Relaxed structures: P4/nmm LaOCl(001) on P63/mmc InSe(0001)

5 cells of LaOCl(001) on 6 of InSe(0001), with [100] along [11-20]; the film is strained by +2.1% and −1.8% in the plane and +0.1% along its normal. The learned potential PET-MAD placed the film on the substrate, for up to three pairs of terminations. DFT then relaxed up to 6 Å on each side of the interface, with the rest of the substrate held and the rest of the film rigid, and the same atoms of each slab alone.

The interface (30 Cl, 36 In, 30 La, 30 O and 36 Se atoms), relaxed in r2SCAN+rVV10:
162
Lattice="4.0256 0 0 0 20.9178 0 0 0 57.6" pbc="T T F"
Se 0.006 2.33 6.601
Se 2.019 5.816 6.601
Se 0.006 9.303 6.601
Se 2.019 12.789 6.601
Se 0.006 16.275 6.601
Se 2.019 19.762 6.601
In 2.019 1.17 7.87
In 0.006 4.656 7.87
In 2.019 8.142 7.87
In 0.006 11.629 7.87
In 2.019 15.115 7.87
In 0.006 18.601 7.87
In 2.013 1.162 10.668
In 0 4.648 10.668
In 2.013 8.135 10.668
In 0 11.621 10.668
In 2.013 15.107 10.668
In 0 18.594 10.668
Se 0 2.324 11.935
Se 2.013 5.811 11.935
Se 0 9.297 11.935
Se 2.013 12.783 11.935
Se 0 16.269 11.935
Se 2.013 19.756 11.935
Se 2.013 1.162 15.064
Se 0 4.648 15.064
Se 2.013 8.135 15.064
Se 0 11.621 15.064
Se 2.013 15.107 15.064
Se 0 18.594 15.064
In 0 2.324 16.332
In 2.013 5.811 16.332
In 0 9.297 16.332
In 2.013 12.783 16.332
In 0 16.269 16.332
In 2.013 19.756 16.332
In 0 2.324 19.123
In 2.013 5.811 19.123
In 0 9.297 19.123
In 2.013 12.783 19.123
In 0 16.269 19.123
In 2.013 19.756 19.123
Se 2.013 1.162 20.391
Se 0 4.648 20.391
Se 2.013 8.135 20.391
Se 0 11.621 20.391
Se 2.013 15.107 20.391
Se 0 18.594 20.391
Se 0 2.324 23.52
Se 2.013 5.811 23.52
Se 0 9.297 23.52
Se 2.013 12.783 23.52
Se 0 16.269 23.52
Se 2.013 19.756 23.52
In 2.01 1.163 24.762
In 0.003 4.647 24.771
In 2.01 8.134 24.79
In 0.002 11.622 24.799
In 2.01 15.11 24.792
In 0.003 18.596 24.773
In 1.981 1.168 27.521
In 0.023 4.627 27.54
In 0.03 18.615 27.545
In 1.998 8.109 27.584
In 0.013 11.614 27.607
In 1.992 15.123 27.588
Se 3.985 2.304 28.787
Se 2.045 5.764 28.816
Se 3.999 16.309 28.836
Se 2.051 19.779 28.792
Se 4.003 9.269 28.858
Se 2.031 12.798 28.866
Cl 1.114 2.58 32.032
Cl 0.974 6.789 32.01
Cl 1.037 10.938 31.991
Cl 1.076 15.081 32.001
Cl 0.951 19.267 32.032
La 3.044 0.47 33.39
La 3.046 4.665 33.385
La 3.04 8.847 33.37
La 3.046 13.019 33.367
La 3.04 17.196 33.381
O 1.031 0.471 34.598
O 3.055 2.567 34.594
O 1.033 4.665 34.598
O 3.036 6.754 34.587
O 1.027 8.847 34.596
O 3.044 10.933 34.58
O 1.034 13.019 34.594
O 3.049 15.109 34.584
O 1.027 17.196 34.599
O 3.032 19.294 34.593
La 1.037 2.568 35.803
La 1.027 6.759 35.8
La 1.031 10.934 35.796
La 1.033 15.105 35.799
La 1.025 19.291 35.802
Cl 3.043 0.472 37.135
Cl 3.043 4.656 37.135
Cl 3.043 8.84 37.135
Cl 3.043 13.023 37.135
Cl 3.043 17.207 37.135
Cl 1.031 2.564 38.94
Cl 1.031 6.748 38.94
Cl 1.031 10.931 38.94
Cl 1.031 15.115 38.94
Cl 1.031 19.299 38.94
La 3.043 0.473 40.273
La 3.043 4.656 40.273
La 3.043 8.84 40.273
La 3.043 13.023 40.273
La 3.043 17.207 40.273
O 1.031 0.473 41.491
O 3.043 2.564 41.48
O 1.031 4.656 41.491
O 3.043 6.748 41.48
O 1.031 8.84 41.491
O 3.043 10.932 41.48
O 1.031 13.023 41.491
O 3.043 15.115 41.48
O 1.031 17.207 41.491
O 3.043 19.299 41.48
La 1.031 2.564 42.698
La 1.031 6.748 42.698
La 1.031 10.932 42.698
La 1.031 15.115 42.698
La 1.031 19.299 42.698
Cl 3.043 0.472 44.031
Cl 3.043 4.656 44.031
Cl 3.043 8.84 44.031
Cl 3.043 13.023 44.031
Cl 3.043 17.207 44.031
Cl 1.031 2.564 45.836
Cl 1.031 6.748 45.836
Cl 1.031 10.931 45.836
Cl 1.031 15.115 45.836
Cl 1.031 19.299 45.836
La 3.046 0.474 47.186
La 3.046 4.658 47.186
La 3.046 8.842 47.186
La 3.046 13.025 47.186
La 3.046 17.209 47.186
O 1.035 0.474 48.4
O 3.047 2.565 48.388
O 1.035 4.657 48.4
O 3.047 6.748 48.388
O 1.035 8.841 48.4
O 3.047 10.932 48.388
O 1.035 13.024 48.4
O 3.047 15.116 48.388
O 1.035 17.208 48.4
O 3.047 19.299 48.388
La 1.033 2.563 49.606
La 1.033 6.747 49.606
La 1.033 10.931 49.606
La 1.033 15.114 49.606
La 1.033 19.298 49.606
Cl 3.041 0.474 51.018
Cl 3.041 4.658 51.018
Cl 3.041 8.841 51.018
Cl 3.041 13.025 51.018
Cl 3.041 17.209 51.018

The strained slab of P4/nmm LaOCl(001) alone (30 Cl, 30 La and 30 O atoms), relaxed in r2SCAN+rVV10:
90
Lattice="4.0256 0 0 0 20.9178 0 0 0 33.6" pbc="T T F"
Cl 1.029 2.563 7.293
Cl 1.029 6.747 7.293
Cl 1.029 10.93 7.293
Cl 1.029 15.114 7.293
Cl 1.029 19.297 7.293
La 3.042 0.471 8.692
La 3.042 4.655 8.692
La 3.042 8.838 8.692
La 3.042 13.022 8.692
La 3.042 17.206 8.692
O 1.03 0.471 9.91
O 3.042 2.563 9.899
O 1.03 4.655 9.91
O 3.042 6.747 9.899
O 1.03 8.838 9.91
O 3.042 10.93 9.899
O 1.03 13.022 9.91
O 3.042 15.114 9.899
O 1.03 17.206 9.91
O 3.042 19.297 9.899
La 1.03 2.563 11.117
La 1.03 6.747 11.117
La 1.03 10.931 11.117
La 1.03 15.114 11.117
La 1.03 19.298 11.117
Cl 3.042 0.471 12.452
Cl 3.042 4.655 12.452
Cl 3.042 8.838 12.452
Cl 3.042 13.022 12.452
Cl 3.042 17.205 12.452
Cl 1.029 2.563 14.256
Cl 1.029 6.747 14.256
Cl 1.029 10.93 14.256
Cl 1.029 15.114 14.256
Cl 1.029 19.297 14.256
La 3.042 0.471 15.589
La 3.042 4.655 15.589
La 3.042 8.839 15.589
La 3.042 13.022 15.589
La 3.042 17.206 15.589
O 1.029 0.471 16.808
O 3.042 2.563 16.797
O 1.029 4.655 16.808
O 3.042 6.747 16.797
O 1.029 8.839 16.808
O 3.042 10.93 16.797
O 1.029 13.022 16.808
O 3.042 15.114 16.797
O 1.029 17.206 16.808
O 3.042 19.297 16.797
La 1.029 2.563 18.015
La 1.029 6.747 18.015
La 1.029 10.93 18.015
La 1.029 15.114 18.015
La 1.029 19.297 18.015
Cl 3.042 0.471 19.348
Cl 3.042 4.655 19.348
Cl 3.042 8.838 19.348
Cl 3.042 13.022 19.348
Cl 3.042 17.205 19.348
Cl 1.029 2.563 21.152
Cl 1.029 6.747 21.152
Cl 1.029 10.93 21.152
Cl 1.029 15.114 21.152
Cl 1.029 19.297 21.152
La 3.045 0.473 22.503
La 3.045 4.657 22.503
La 3.045 8.84 22.503
La 3.045 13.024 22.503
La 3.045 17.207 22.503
O 1.034 0.472 23.716
O 3.046 2.563 23.705
O 1.034 4.656 23.716
O 3.046 6.747 23.705
O 1.034 8.839 23.716
O 3.046 10.931 23.705
O 1.034 13.023 23.716
O 3.046 15.114 23.705
O 1.034 17.206 23.716
O 3.046 19.298 23.705
La 1.031 2.562 24.922
La 1.031 6.746 24.922
La 1.031 10.929 24.922
La 1.031 15.113 24.922
La 1.031 19.297 24.922
Cl 3.039 0.473 26.334
Cl 3.039 4.657 26.334
Cl 3.039 8.84 26.334
Cl 3.039 13.024 26.334
Cl 3.039 17.207 26.334
